Relaxed crystal structures

Gd2AuBi4 (P-4m2), relaxed in r2SCAN+rVV10:
{"group": "P-4m2", "cell": {"a": 4.57, "c": 9.609}, "sites": [["Gd", "2g", 0, 0.5, 0.2302], ["Au", "1a", 0, 0, 0], ["Bi", "1c", 0.5, 0.5, 0.5], ["Bi", "1d", 0, 0, 0.5], ["Bi", "2g", 0, 0.5, 0.8309]]}

LiTb2Bi4 (P-4m2), relaxed in r2SCAN+rVV10:
{"group": "P-4m2", "cell": {"a": 4.471, "c": 9.645}, "sites": [["Tb", "2g", 0, 0.5, 0.2374], ["Li", "1a", 0, 0, 0], ["Bi", "1c", 0.5, 0.5, 0.5], ["Bi", "1d", 0, 0, 0.5], ["Bi", "2g", 0, 0.5, 0.8517]]}

SrGdBi (I4/mmm), relaxed in r2SCAN+rVV10:
{"group": "I4/mmm", "cell": {"a": 4.823, "c": 17.845}, "sites": [["Sr", "4e", 0, 0, 0.1743], ["Gd", "4c", 0, 0.5, 0], ["Bi", "4e", 0, 0, 0.3687]]}

NaGdBi (I4/mmm), relaxed in r2SCAN+rVV10:
{"group": "I4/mmm", "cell": {"a": 4.817, "c": 16.944}, "sites": [["Na", "4e", 0, 0, 0.1828], ["Gd", "4c", 0, 0.5, 0], ["Bi", "4e", 0, 0, 0.3711]]}

Bi5Ir2O12 (C2/m), relaxed in r2SCAN+rVV10:
{"group": "C2/m", "cell": {"a": 12.64, "b": 6.139, "c": 7.326, "beta": 106.73}, "sites": [["Bi", "2a", 0, 0, 0], ["Bi", "4i", 0.3026, 0, 0.1425], ["Bi", "4i", 0.3037, 0, 0.664], ["Ir", "4h", 0, 0.2477, 0.5], ["O", "4i", 0.0015, 0, 0.3282], ["O", "4i", 0.4973, 0, 0.6766], ["O", "8j", 0.1528, 0.2476, 0.0812], ["O", "8j", 0.1619, 0.264, 0.5835]]}

MnIn6Bi2 (Amm2), relaxed in r2SCAN+rVV10:
{"group": "Amm2", "cell": {"a": 4.197, "b": 13.323, "c": 8.466}, "sites": [["Mn", "2a", 0, 0, 0], ["In", "2a", 0, 0, 0.3373], ["In", "2b", 0.5, 0, 0.7771], ["In", "4d", 0, 0.1887, 0.8104], ["In", "4e", 0.5, 0.1307, 0.1152], ["Bi", "4e", 0.5, 0.1508, 0.4978]]}

GdAgBi2 (P4/nmm), relaxed in r2SCAN+rVV10:
{"group": "P4/nmm", "origin": 2, "cell": {"a": 4.48, "c": 10.465}, "sites": [["Gd", "2c", 0.25, 0.25, 0.2544], ["Ag", "2a", 0.75, 0.25, 0], ["Bi", "2b", 0.75, 0.25, 0.5], ["Bi", "2c", 0.25, 0.25, 0.815]]}

SrGdBi (P4/nmm), relaxed in r2SCAN+rVV10:
{"group": "P4/nmm", "origin": 2, "cell": {"a": 4.805, "c": 8.95}, "sites": [["Gd", "2a", 0.75, 0.25, 0], ["Bi", "2c", 0.25, 0.25, 0.262], ["Sr", "2c", 0.25, 0.25, 0.6503]]}
